Relaxed point defects in In2AlGa3As6 (P1)

Each is one defect in a periodic cell, named by the atoms that it adds and removes. Nearby atoms may have rearranged, and its site needn't be the most stable one. Unless it was free, the lattice is the bulk crystal's, which may come from another functional.

One interstitial As atom (Al4As25Ga12In8, charge -2, atomic moments summing to 0.5 μB), loosely relaxed in r2SCAN+rVV10:
49
Lattice="-7.0717 -0.0001 6.7205 -3.5374 6.1252 -6.72 -10.6015 -6.12 -6.7163" pbc="T T T"
In -13.544 -1.1 -10.208
Ga -10.042 1.016 -10.062
As -9.875 -2.847 -7.627
As -17.252 0.987 -7.583
As -10.136 1.039 -7.603
As -6.478 2.953 -7.631
As -13.473 -1.105 -7.537
Ga -11.139 -0.965 -6.753
Al -14.629 -3.06 -6.689
Ga -18.252 -1.062 -6.726
In -14.78 1.018 -6.735
Al -11.274 2.983 -6.682
In -7.694 0.912 -6.646
In -11.855 -4.197 -6.496
As -4.128 2.862 -4.38
As -18.11 -1.012 -4.27
As -11.043 -1.031 -4.27
As -7.396 5.11 -4.298
As -14.756 -3.198 -4.25
As -7.679 -3.143 -4.198
As -11.255 2.894 -4.236
As -11.205 -4.954 -4.059
As -14.787 1.065 -4.105
As -7.673 1.104 -4.027
Ga -6.345 3.086 -3.383
In -9.884 5.026 -3.436
Ga -13.521 -5.103 -3.305
Ga -17.019 -3.005 -3.346
Ga -9.952 -3.023 -3.308
In -13.503 -1.084 -3.323
Ga -10.02 0.985 -3.333
Ga -13.526 3.027 -3.349
In -6.368 -1.033 -3.168
As -4.237 1.086 -1.313
As -1.581 -0.219 -1.057
As -9.972 -2.989 -0.862
As -10.106 0.92 -0.89
As -6.382 3.184 -0.913
As -9.915 4.84 -0.833
As -13.468 -1.224 -0.696
As -6.379 -1.268 -0.562
Al -11.232 2.951 -0.11
Ga -11.141 -1.07 0.037
Ga -3.758 -1.004 -0.024
In -7.601 1.011 -0.043
Al -14.748 -3.137 0.066
As -11.018 -1.069 2.473
As -7.613 1.136 2.588
Ga -9.895 0.926 3.43

One interstitial Ga atom (Al4As24Ga13In8, charge +3), loosely relaxed in r2SCAN+rVV10:
49
Lattice="-7.0717 -0.0001 6.7205 -3.5374 6.1252 -6.72 -10.6015 -6.12 -6.7163" pbc="T T T"
Ga -10.22 0.899 -10.176
In -13.614 -1.041 -10.059
Ga -8.704 2.958 -8.824
As -9.968 -2.906 -7.676
As -10.049 0.95 -7.688
As -6.428 3.184 -7.673
As -17.254 1.004 -7.643
As -13.531 -1.097 -7.432
Ga -18.276 -1.026 -6.776
Al -11.177 2.99 -6.775
In -11.212 -5.024 -6.731
Al -14.773 -3.078 -6.722
Ga -11.225 -1.044 -6.7
In -7.538 0.933 -6.671
In -14.797 1.126 -6.738
As -7.803 -3.195 -4.305
As -14.841 -3.139 -4.273
As -18.245 -1.095 -4.331
As -11.125 -0.978 -4.269
As -11.077 2.936 -4.341
As -4.21 2.939 -4.302
As -7.515 5.149 -4.279
As -11.296 -4.98 -4.119
As -14.819 1.248 -4.069
As -7.684 1.151 -4.081
In -6.465 -1.055 -3.459
Ga -13.293 3.128 -3.477
Ga -13.608 -5.048 -3.369
Ga -17.11 -3.037 -3.396
Ga -10.068 -3.041 -3.376
Ga -10.013 0.97 -3.359
Ga -2.98 1.049 -3.381
Ga -6.44 3.151 -3.383
In -9.961 5.107 -3.368
In -13.595 -1.045 -3.329
As -9.902 -2.966 -0.943
As -10.144 1.02 -0.929
As -3.06 1.071 -0.939
As -6.415 3.204 -0.948
As -10.006 5.019 -0.762
As -13.407 -1.229 -0.733
As -6.396 -1.126 -0.727
Al -14.786 -3.103 -0.035
Ga -11.071 -1.029 -0.019
Ga -4.036 -0.927 0.011
In -7.686 1.137 -0.019
Al -11.16 3.03 -0.012
As -10.982 -1.024 2.43
As -7.732 1.108 2.596

One interstitial Al atom (Al5As24Ga12In8, charge +3), loosely relaxed in r2SCAN+rVV10:
49
Lattice="-7.0717 -0.0001 6.7205 -3.5374 6.1252 -6.72 -10.6015 -6.12 -6.7163" pbc="T T T"
Ga -10.274 0.964 -10.158
In -13.592 -1.012 -10.008
Al -8.667 2.818 -8.6
As -9.978 -2.948 -7.643
As -17.262 0.986 -7.588
As -10.098 0.971 -7.628
As -6.381 3.19 -7.604
As -13.53 -1.07 -7.376
In -11.206 -5.06 -6.677
Al -14.736 -3.078 -6.684
Ga -18.269 -1.054 -6.725
Ga -11.222 -1.125 -6.657
In -14.82 1.126 -6.668
Al -11.244 2.95 -6.708
In -7.545 0.904 -6.572
As -7.842 -3.159 -4.275
As -18.222 -1.09 -4.273
As -11.138 2.953 -4.276
As -4.177 2.958 -4.251
As -14.811 -3.129 -4.234
As -11.149 -0.968 -4.227
As -7.495 5.153 -4.224
As -11.282 -4.966 -4.064
As -7.704 1.171 -4.008
As -14.877 1.312 -3.955
In -6.473 -1.044 -3.488
Ga -17.074 -3.042 -3.372
Ga -2.95 1.063 -3.355
Ga -13.344 3.224 -3.425
Ga -13.587 -5.036 -3.318
Ga -10.09 -2.994 -3.336
In -13.624 -0.978 -3.298
Ga -10.046 0.993 -3.339
Ga -6.414 3.15 -3.35
In -9.944 5.097 -3.326
As -9.939 -2.968 -0.893
As -10.104 0.971 -0.901
As -3.046 1.06 -0.91
As -6.38 3.19 -0.91
As -6.303 -1.313 -0.777
As -13.435 -1.225 -0.697
As -9.998 4.982 -0.723
Al -14.803 -3.13 -0.01
Ga -11.097 -1.048 0.008
In -7.643 1.1 -0.019
Al -11.119 2.981 0.035
Ga -3.975 -0.941 0.072
As -11.02 -0.969 2.458
As -7.694 1.095 2.604

One interstitial Al atom (Al5As24Ga12In8, charge +1), relaxed in r2SCAN+rVV10:
49
Lattice="-7.0717 -0.0001 6.7205 -3.5374 6.1252 -6.72 -10.6015 -6.12 -6.7163" pbc="T T T"
Ga -10.054 1.024 -10.053
In -13.519 -1.055 -10.032
As -9.955 -2.959 -7.605
As -17.208 1.045 -7.598
As -10.124 0.99 -7.602
As -6.395 3.173 -7.585
As -13.461 -1.126 -7.409
In -11.209 -5.079 -6.686
Al -14.702 -3.08 -6.699
Ga -18.217 -0.961 -6.682
Ga -11.136 -1.027 -6.69
In -14.749 1.043 -6.688
In -7.681 1.084 -6.659
Al -11.222 2.973 -6.74
As -4.175 2.951 -4.259
As -7.5 5.125 -4.268
As -14.795 -3.187 -4.249
As -7.752 -3.196 -4.236
As -18.129 -1.016 -4.234
As -11.068 -1.016 -4.231
As -11.259 2.952 -4.248
As -11.26 -5.018 -4.064
As -14.803 1.124 -4.071
As -7.716 1.147 -4.032
Ga -10.019 -3.038 -3.354
Ga -6.433 3.121 -3.385
Ga -13.577 -5.091 -3.332
Ga -17.038 -3 -3.327
In -13.543 -1.054 -3.339
In -6.539 -1.063 -3.299
Ga -10.025 0.988 -3.293
Ga -2.995 1.051 -3.323
Ga -13.551 3.055 -3.304
In -9.91 5.063 -3.281
As -9.97 -2.96 -0.893
As -3.07 1.01 -0.882
As -6.321 3.336 -0.945
As -10.1 0.966 -0.828
As -13.577 -1.123 -0.71
As -6.431 -1.129 -0.666
As -9.946 4.971 -0.679
In -7.54 1.243 -0.088
Al -14.771 -3.102 0.028
Ga -11.271 -1.062 -0.023
Ga -4.068 -1.021 0.004
Al -11.195 3.001 0.014
Al -8.775 -0.991 1.277
As -11.09 -1.027 2.485
As -7.707 1.118 2.617

One interstitial Al atom (Al5As24Ga12In8, charge +2, atomic moments summing to 0.5 μB), loosely relaxed in r2SCAN+rVV10:
49
Lattice="-7.0717 -0.0001 6.7205 -3.5374 6.1252 -6.72 -10.6015 -6.12 -6.7163" pbc="T T T"
Ga -10.049 1.006 -10.066
In -13.519 -1.035 -10.028
As -9.963 -2.981 -7.624
As -17.199 1.036 -7.597
As -10.111 0.951 -7.619
As -6.42 3.194 -7.572
As -13.47 -1.124 -7.413
Al -11.193 2.916 -6.756
In -11.213 -5.072 -6.664
Al -14.708 -3.081 -6.701
Ga -11.146 -1.052 -6.713
Ga -18.217 -0.967 -6.681
In -14.741 1.052 -6.687
In -7.667 1.071 -6.683
As -14.787 -3.192 -4.257
As -7.733 -3.208 -4.253
As -11.074 -1.011 -4.254
As -11.275 2.973 -4.251
As -4.174 2.969 -4.253
As -18.137 -1.028 -4.241
As -7.49 5.134 -4.249
As -14.801 1.121 -4.072
As -7.699 1.156 -4.056
As -11.242 -4.979 -4.042
Ga -6.428 3.126 -3.376
Ga -13.564 -5.078 -3.321
Ga -17.023 -2.999 -3.348
Ga -9.985 -3.002 -3.341
In -13.542 -1.058 -3.35
In -6.557 -1.073 -3.301
Ga -10.008 0.97 -3.326
Ga -3.007 1.074 -3.298
Ga -13.566 3.041 -3.28
In -9.888 5.069 -3.244
As -9.945 -2.935 -0.869
As -10.145 1.002 -0.867
As -3.077 1.007 -0.867
As -6.338 3.311 -0.934
As -13.559 -1.14 -0.722
As -6.459 -1.141 -0.651
As -9.951 4.982 -0.657
In -7.6 1.242 -0.11
Al -14.773 -3.115 0.007
Ga -11.266 -1.034 -0.035
Ga -4.092 -1.005 0.032
Al -11.218 3.026 0.021
Al -8.743 -1.015 1.333
As -11.056 -1.014 2.481
As -7.735 1.086 2.611

One interstitial In atom (Al4As24Ga12In9, charge +3), relaxed in r2SCAN+rVV10:
49
Lattice="-7.0717 -0.0001 6.7205 -3.5374 6.1252 -6.72 -10.6015 -6.12 -6.7163" pbc="T T T"
In -13.541 -1.049 -10.059
As -9.984 -3.015 -7.651
As -10.083 0.863 -7.677
As -17.203 1.024 -7.624
As -6.453 3.192 -7.592
As -13.481 -1.129 -7.447
Al -11.159 2.786 -6.792
In -11.218 -5.101 -6.683
Al -14.696 -3.09 -6.716
Ga -11.166 -1.092 -6.749
Ga -18.223 -0.98 -6.712
In -14.751 1.039 -6.702
In -7.659 1.05 -6.716
As -14.8 -3.213 -4.28
As -7.74 -3.236 -4.284
As -18.165 -1.033 -4.279
As -11.089 -1.022 -4.295
As -11.309 2.907 -4.256
As -4.179 2.944 -4.277
As -7.494 5.12 -4.258
As -11.248 -4.976 -4.055
As -14.813 1.087 -4.097
As -7.72 1.155 -4.092
Ga -17.021 -2.959 -3.367
Ga -9.987 -2.998 -3.377
In -13.547 -1.087 -3.393
Ga -10.013 0.933 -3.352
Ga -17.126 0.978 -3.394
Ga -6.429 3.106 -3.409
Ga -13.575 -5.087 -3.338
In -6.631 -1.082 -3.32
Ga -3.014 1.059 -3.291
Ga -13.619 3.016 -3.294
In -9.894 5.036 -3.247
As -6.314 3.32 -0.975
As -9.925 -2.949 -0.892
As -10.194 1.002 -0.911
As -3.088 0.985 -0.865
As -13.586 -1.175 -0.767
As -6.488 -1.197 -0.675
As -9.959 4.954 -0.662
In -7.64 1.325 -0.128
Al -14.797 -3.148 -0.021
Ga -11.331 -1.036 -0.041
Ga -4.117 -1.011 0.032
Al -11.256 3.023 0.001
In -8.734 -1.025 1.18
As -11.129 -1.031 2.511
As -7.72 1.104 2.634

One interstitial In atom (Al4As24Ga12In9, charge +1), relaxed in r2SCAN+rVV10:
49
Lattice="-7.0717 -0.0001 6.7205 -3.5374 6.1252 -6.72 -10.6015 -6.12 -6.7163" pbc="T T T"
In -13.497 -1.066 -10.058
Ga -10.03 1.033 -10.082
As -9.935 -2.959 -7.616
As -10.088 0.97 -7.635
As -17.186 1.051 -7.624
As -6.363 3.172 -7.605
As -13.427 -1.126 -7.435
Al -11.18 2.931 -6.761
In -11.185 -5.088 -6.716
Al -14.668 -3.074 -6.719
Ga -11.109 -1.029 -6.703
Ga -18.193 -0.95 -6.7
In -14.725 1.036 -6.715
In -7.658 1.096 -6.673
As -14.766 -3.179 -4.272
As -7.743 -3.203 -4.26
As -18.106 -0.999 -4.255
As -4.162 2.947 -4.283
As -7.496 5.128 -4.297
As -11.042 -1.037 -4.249
As -11.231 2.888 -4.231
As -11.253 -5.041 -4.096
As -14.783 1.126 -4.098
As -7.71 1.16 -4.051
Ga -13.567 -5.096 -3.358
Ga -10.013 -3.073 -3.387
In -13.517 -1.048 -3.374
Ga -6.42 3.134 -3.414
Ga -16.994 -2.955 -3.331
In -6.576 -1.061 -3.315
Ga -10.01 0.961 -3.304
Ga -2.982 1.048 -3.343
Ga -13.548 3.064 -3.323
In -9.907 5.06 -3.302
As -6.272 3.379 -0.982
As -9.955 -2.976 -0.932
As -10.076 0.967 -0.854
As -3.046 1.013 -0.901
As -13.592 -1.121 -0.748
As -6.384 -1.138 -0.708
As -9.916 4.967 -0.699
In -7.467 1.296 -0.106
Al -14.756 -3.105 0.01
Ga -11.305 -1.074 -0.047
Ga -4.033 -1.023 -0.026
Al -11.164 2.998 -0.009
In -8.76 -0.963 1.183
As -11.165 -1.031 2.503
As -7.654 1.189 2.641

One interstitial In atom (Al4As24Ga12In9, charge +2, atomic moments summing to 0.6 μB), relaxed in r2SCAN+rVV10:
49
Lattice="-7.0717 -0.0001 6.7205 -3.5374 6.1252 -6.72 -10.6015 -6.12 -6.7163" pbc="T T T"
In -13.534 -1.064 -10.059
Ga -10.057 1 -10.103
As -10.104 0.905 -7.659
As -9.976 -2.998 -7.632
As -17.212 1.027 -7.628
As -6.424 3.172 -7.605
As -13.47 -1.141 -7.442
Al -11.185 2.846 -6.783
In -11.225 -5.103 -6.699
Al -14.702 -3.092 -6.716
Ga -11.154 -1.072 -6.723
Ga -18.23 -0.97 -6.707
In -14.756 1.023 -6.713
In -7.675 1.064 -6.698
As -14.799 -3.205 -4.275
As -7.758 -3.226 -4.274
As -18.15 -1.025 -4.267
As -11.075 -1.036 -4.269
As -4.19 2.941 -4.279
As -7.52 5.114 -4.28
As -11.279 2.888 -4.243
As -11.266 -5.017 -4.076
As -14.813 1.094 -4.102
As -7.726 1.148 -4.073
Ga -13.587 -5.104 -3.352
Ga -10.015 -3.046 -3.38
In -13.544 -1.077 -3.385
Ga -6.443 3.114 -3.41
Ga -17.023 -2.969 -3.348
In -6.613 -1.081 -3.322
Ga -10.021 0.941 -3.323
Ga -3.023 1.046 -3.317
Ga -13.594 3.024 -3.315
In -9.923 5.046 -3.273
As -6.313 3.346 -0.977
As -9.962 -2.976 -0.912
As -10.149 0.971 -0.875
As -3.089 0.991 -0.885
As -13.607 -1.159 -0.76
As -6.454 -1.17 -0.696
As -9.96 4.952 -0.681
Ga -11.335 -1.075 -0.051
In -7.563 1.302 -0.118
Al -14.793 -3.138 -0.007
Ga -4.092 -1.028 0
Al -11.229 2.999 -0.003
In -8.758 -0.999 1.179
As -11.155 -1.042 2.502
As -7.714 1.145 2.638

In in place of one As atom (Al4As23Ga12In9, charge -2), loosely relaxed in r2SCAN+rVV10:
48
Lattice="-7.0717 -0.0001 6.7205 -3.5374 6.1252 -6.72 -10.6015 -6.12 -6.7163" pbc="T T T"
In -13.56 -1.057 -10.109
Ga -10.143 1.05 -10.048
As -17.213 1.006 -7.681
As -9.933 -2.916 -7.648
As -10.198 1 -7.581
As -6.378 3.212 -7.587
As -13.495 -1.157 -7.506
In -7.664 1.026 -6.802
In -11.184 -5.026 -6.693
Al -14.747 -3.092 -6.745
Ga -18.21 -1 -6.729
Ga -11.189 -1.025 -6.702
In -14.731 1.064 -6.702
Al -11.219 3.027 -6.694
As -14.793 -3.218 -4.296
As -7.806 -3.184 -4.285
As -18.187 -1.005 -4.271
As -11.09 -1 -4.264
As -4.216 2.943 -4.272
As -7.51 5.09 -4.274
As -11.188 3.018 -4.239
As -11.25 -4.946 -4.069
As -7.714 1.09 -4.133
In -14.83 1.175 -4.017
Ga -13.598 -5.115 -3.394
Ga -17.05 -2.984 -3.392
Ga -10.003 -2.944 -3.364
In -6.439 -1.104 -3.401
Ga -10.046 1.029 -3.391
Ga -2.969 1.067 -3.355
Ga -6.483 3.055 -3.392
In -13.556 -1.072 -3.323
Ga -13.463 3.144 -3.335
In -9.956 5.116 -3.33
As -9.919 -2.933 -0.938
As -10.145 1.004 -0.914
As -3.057 1.014 -0.896
As -6.423 3.171 -0.929
As -13.447 -1.21 -0.674
As -6.408 -1.157 -0.75
As -9.957 4.998 -0.705
Al -14.744 -3.137 -0.007
Ga -11.119 -1.047 0.034
Ga -4.075 -1.021 0.002
In -7.668 1.042 -0.009
Al -11.204 3.022 0.007
As -11.009 -0.964 2.489
As -7.705 1.157 2.629

In in place of one As atom (Al4As23Ga12In9, charge -1, atomic moments summing to 0.6 μB), loosely relaxed in r2SCAN+rVV10:
48
Lattice="-7.0717 -0.0001 6.7205 -3.5374 6.1252 -6.72 -10.6015 -6.12 -6.7163" pbc="T T T"
In -13.586 -1.06 -10.106
Ga -10.179 0.94 -9.997
As -17.215 1.009 -7.685
As -9.932 -2.924 -7.63
As -10.187 1 -7.561
As -6.372 3.232 -7.592
As -13.492 -1.152 -7.506
Al -14.749 -3.087 -6.757
In -7.652 1.065 -6.783
In -11.19 -5.039 -6.703
Ga -18.211 -1.001 -6.743
Ga -11.189 -1.033 -6.71
In -14.734 1.064 -6.748
Al -11.221 3.046 -6.705
As -14.821 -3.225 -4.304
As -7.722 -3.197 -4.272
As -18.206 -1.049 -4.28
As -11.097 -0.989 -4.265
As -4.221 2.938 -4.275
As -11.198 3.019 -4.251
As -7.512 5.1 -4.273
As -11.244 -4.943 -4.082
As -7.724 1.097 -4.128
In -14.811 1.194 -4.057
Ga -13.59 -5.11 -3.394
Ga -17.071 -3.016 -3.369
Ga -9.985 -2.966 -3.359
In -6.426 -1.068 -3.378
Ga -10.051 1.047 -3.381
Ga -2.969 1.068 -3.355
Ga -6.486 3.066 -3.392
In -13.566 -1.155 -3.287
Ga -13.461 3.174 -3.331
In -9.957 5.112 -3.331
As -9.923 -2.927 -0.941
As -10.138 1.017 -0.916
As -3.058 1.019 -0.899
As -6.422 3.177 -0.934
As -13.461 -1.186 -0.666
As -6.402 -1.145 -0.741
As -9.953 4.998 -0.709
Al -14.737 -3.135 -0.007
Ga -11.112 -1.025 0.015
Ga -4.072 -1.009 0.007
In -7.662 1.052 -0.009
Al -11.2 3.028 0.007
As -11.018 -0.952 2.471
As -7.713 1.141 2.626

As in place of one Al atom (Al7As49Ga24In16, charge +2), relaxed in r2SCAN+rVV10:
96
Lattice="7.0641 12.2452 -0.0037 -14.1412 0.0026 0.0024 7.0683 -0.004 13.4375" pbc="T T T"
In -0.603 0.977 0.039
In -7.593 1.068 0.042
As -11.199 3.034 0.008
Al -4.099 3.023 0.012
Ga -7.56 5.053 0.043
Ga -0.527 5.149 0.042
In 2.895 7.206 0.039
Al -7.674 9.125 0.014
Al -0.61 9.158 0.009
Ga -4.126 11.211 0.045
Ga 2.99 11.217 -0.002
As -4.207 2.947 2.464
As 2.873 2.963 2.498
As -7.521 5.101 2.485
As -0.492 5.127 2.483
As -0.675 9.071 2.463
As 6.39 9.062 2.465
As -4.032 11.209 2.485
As 3.053 11.231 2.458
As -7.711 1.126 2.65
As -0.674 1.109 2.646
As -4.202 7.257 2.623
As 2.855 7.273 2.65
Ga -10.029 0.968 3.347
Ga 0.525 3.097 3.344
Ga -3.01 1.019 3.369
Ga -6.467 3.091 3.387
In -2.966 5.072 3.381
In 4.165 5.136 3.377
Ga -6.52 7.156 3.372
Ga 0.528 7.155 3.39
Ga -2.939 9.203 3.372
Ga 4.124 9.237 3.372
In 0.599 11.174 3.389
In 7.646 11.173 3.401
As -10.128 1.02 5.805
As -3.056 1.008 5.823
As -6.398 3.17 5.833
As 0.682 3.166 5.801
As -6.593 7.137 5.826
As 0.476 7.139 5.837
As -2.867 9.293 5.824
As 4.202 9.296 5.825
As -2.864 4.991 6.001
As 4.204 4.987 5.995
As 0.665 11.108 6.009
As 7.733 11.105 6.015
In -0.591 1.049 6.714
In -7.661 1.051 6.719
Al -4.12 3.023 6.688
Al 2.948 3.022 6.702
Ga -7.601 5.099 6.712
Ga -0.532 5.094 6.701
In -4.129 7.176 6.724
In 2.943 7.179 6.725
Al -0.598 9.148 6.719
Al 6.472 9.14 6.716
Ga -4.074 11.22 6.705
Ga 2.995 11.221 6.717
As -4.206 2.946 9.155
As 2.862 2.941 9.162
As -0.467 5.095 9.172
As 6.584 5.103 9.18
As -0.682 9.059 9.177
As 6.387 9.063 9.174
As 3.052 11.225 9.186
As 10.13 11.224 9.168
As -7.744 1.127 9.356
As -0.659 1.129 9.351
As -4.211 7.263 9.355
As 2.864 7.255 9.353
Ga -2.996 1.033 10.024
Ga -6.469 3.092 10.02
In -2.948 5.067 10.011
Ga 4.067 1.016 10.072
Ga 0.596 3.091 10.068
In 4.115 5.064 10.074
Ga 0.533 7.137 10.072
Ga 7.6 7.139 10.065
Ga -2.947 9.221 10.077
Ga 4.121 9.218 10.08
In 0.58 11.181 10.063
In 7.661 11.18 10.064
As -3.039 1.01 12.544
As 4.016 1.008 12.534
As 0.702 3.164 12.527
As 7.71 3.15 12.537
As 0.445 7.106 12.535
As 7.53 7.149 12.527
As 4.189 9.322 12.539
As 11.269 9.275 12.534
As -2.865 4.994 12.693
As 4.231 4.97 12.703
As 0.653 11.075 12.692
As 7.723 11.103 12.695
In 2.941 7.166 13.435

As in place of one Ga atom (Al8As49Ga23In16, charge +2), relaxed in r2SCAN+rVV10:
96
Lattice="7.0641 12.2452 -0.0037 -14.1412 0.0026 0.0024 7.0683 -0.004 13.4375" pbc="T T T"
As -0.668 9.045 2.448
As -4.24 2.941 2.459
As 2.858 2.963 2.473
As -7.537 5.131 2.451
As -0.455 5.085 2.454
As 6.399 9.073 2.454
As -4.035 11.225 2.463
As 3.049 11.238 2.454
As -7.708 1.127 2.611
As -0.7 1.134 2.613
As -4.198 7.286 2.621
As 2.863 7.251 2.619
As -10.053 1.023 3.364
Ga -3.021 1.028 3.38
Ga 0.537 3.062 3.41
Ga -6.492 3.159 3.407
In -2.947 5.076 3.363
In 4.17 5.117 3.407
Ga 0.542 7.122 3.378
Ga -6.521 7.16 3.378
Ga -2.899 9.201 3.407
Ga 4.117 9.222 3.366
In 0.599 11.127 3.398
In 7.59 11.214 3.403
As -3.059 1.019 5.832
As -6.391 3.197 5.844
As 0.65 3.171 5.842
As -6.59 7.146 5.83
As 0.477 7.138 5.831
As -2.856 9.275 5.844
As 4.204 9.295 5.82
As -10.111 1.011 5.853
As -2.862 4.992 5.987
As 4.217 5.009 6.016
As 0.678 11.094 6.01
As 7.716 11.112 6.01
In -7.587 1.053 6.733
Al -4.11 3.035 6.724
Al 2.921 3.077 6.701
Ga -7.596 5.12 6.748
Ga -0.546 5.114 6.732
In -4.133 7.157 6.747
In 2.937 7.191 6.743
Al -0.586 9.141 6.745
Al 6.467 9.138 6.728
Ga -4.105 11.165 6.712
Ga 3.013 11.222 6.723
In -0.603 1.052 6.755
As 2.865 2.942 9.159
As -4.208 2.955 9.179
As -0.484 5.108 9.189
As 6.592 5.106 9.198
As -0.671 9.069 9.194
As 6.391 9.064 9.183
As 3.053 11.225 9.182
As 10.126 11.234 9.169
As -7.744 1.133 9.354
As -0.663 1.131 9.369
As -4.204 7.256 9.366
As 2.867 7.256 9.363
Ga -2.999 1.023 10.049
Ga 4.068 1.022 10.075
Ga -6.477 3.099 10.076
Ga 0.59 3.101 10.067
In -2.948 5.071 10.097
In 4.123 5.067 10.083
Ga 0.539 7.139 10.081
Ga 7.608 7.143 10.081
Ga -2.946 9.222 10.072
Ga 4.121 9.222 10.081
In 0.59 11.191 10.085
In 7.655 11.183 10.075
As -3.053 1.016 12.519
As 4.009 1.014 12.532
As 0.68 3.182 12.531
As 7.744 3.167 12.54
As 0.474 7.137 12.538
As 7.544 7.134 12.538
As 4.204 9.291 12.544
As 11.276 9.297 12.529
As -2.868 4.989 12.729
As 4.204 4.981 12.713
As 0.661 11.111 12.72
As 7.746 11.097 12.709
In -0.584 1.047 13.363
In 6.475 1.052 13.421
Al -4.115 3.013 13.393
Al 2.945 3.022 13.434
Ga -0.535 5.102 13.422
Ga 6.535 5.096 13.424
In 2.94 7.168 13.428
In 10.01 7.18 13.425
Al -0.595 9.144 13.43
Al 6.477 9.142 13.424
Ga 3.001 11.235 13.376
Ga 10.073 11.22 13.425

As in place of one In atom (Al8As49Ga24In15, charge +2), relaxed in r2SCAN+rVV10:
96
Lattice="7.0641 12.2452 -0.0037 -14.1412 0.0026 0.0024 7.0683 -0.004 13.4375" pbc="T T T"
Al -4.13 3.03 -0.001
As -0.507 5.1 2.447
As 6.413 9.091 2.444
As -4.239 2.954 2.461
As 2.92 3.053 2.509
As -7.642 5.103 2.493
As -0.646 9.043 2.454
As 3.068 11.18 2.455
As -4.004 11.269 2.454
As -7.722 1.112 2.607
As -0.64 1.158 2.609
As -4.237 7.246 2.624
As 2.916 7.152 2.642
Ga -10.009 1.031 3.405
Ga -2.996 1.008 3.365
Ga -6.51 3.053 3.401
Ga 0.563 3.142 3.403
In -2.969 5.068 3.383
As 4.128 5.083 3.367
Ga 0.511 7.086 3.401
Ga -6.565 7.184 3.398
Ga -2.953 9.225 3.365
Ga 4.181 9.199 3.398
In 0.598 11.176 3.382
In 7.669 11.214 3.379
As -10.116 1.006 5.843
As -3.055 1.016 5.82
As -6.398 3.153 5.835
As 0.646 3.167 5.839
As 0.454 7.137 5.84
As -6.584 7.161 5.839
As -2.868 9.303 5.817
As 4.211 9.31 5.838
As 4.196 5.008 5.871
As -2.87 4.99 6.003
As 0.665 11.112 6.002
As 7.733 11.113 6
Al -4.117 3.024 6.719
Al 2.92 3 6.673
Ga -7.566 5.106 6.675
Ga -0.548 5.097 6.733
In -4.111 7.183 6.732
In 2.914 7.22 6.712
Al -0.605 9.162 6.728
Al 6.478 9.158 6.742
Ga -4.084 11.213 6.728
Ga 2.99 11.24 6.727
In -7.657 1.042 6.764
In -0.602 1.037 6.753
As 2.865 2.97 9.142
As 6.562 5.107 9.145
As -4.22 2.944 9.173
As -0.483 5.111 9.184
As -0.686 9.071 9.184
As 6.39 9.079 9.191
As 3.053 11.238 9.187
As 10.121 11.233 9.183
As 2.866 7.248 9.34
As -7.737 1.132 9.377
As -0.671 1.14 9.373
As -4.216 7.266 9.351
In -2.958 5.073 10.031
Ga -3.005 1.031 10.092
Ga 4.068 1.032 10.063
Ga -6.488 3.108 10.067
Ga 0.588 3.11 10.069
In 4.116 5.07 10.095
Ga 0.528 7.143 10.071
Ga 7.594 7.141 10.06
Ga -2.957 9.226 10.082
Ga 4.116 9.226 10.073
In 0.587 11.187 10.085
In 7.657 11.198 10.087
As 3.998 1.018 12.531
As 0.67 3.177 12.542
As 7.745 3.176 12.537
As 0.476 7.135 12.544
As 7.538 7.13 12.533
As 4.2 9.297 12.535
As 11.271 9.295 12.543
As -3.068 1.026 12.561
As -2.872 4.991 12.665
As 4.198 4.985 12.712
As 0.663 11.111 12.709
As 7.734 11.103 12.71
In -0.589 1.046 13.412
In 6.472 1.05 13.411
Al -4.116 3.061 13.411
Ga -0.571 5.1 13.394
Ga 6.528 5.093 13.418
In 2.945 7.177 13.433
In 10.018 7.154 13.383
Al 6.475 9.144 13.425
Al -0.593 9.15 13.42
Ga 2.99 11.223 13.426
Ga 10.06 11.22 13.425
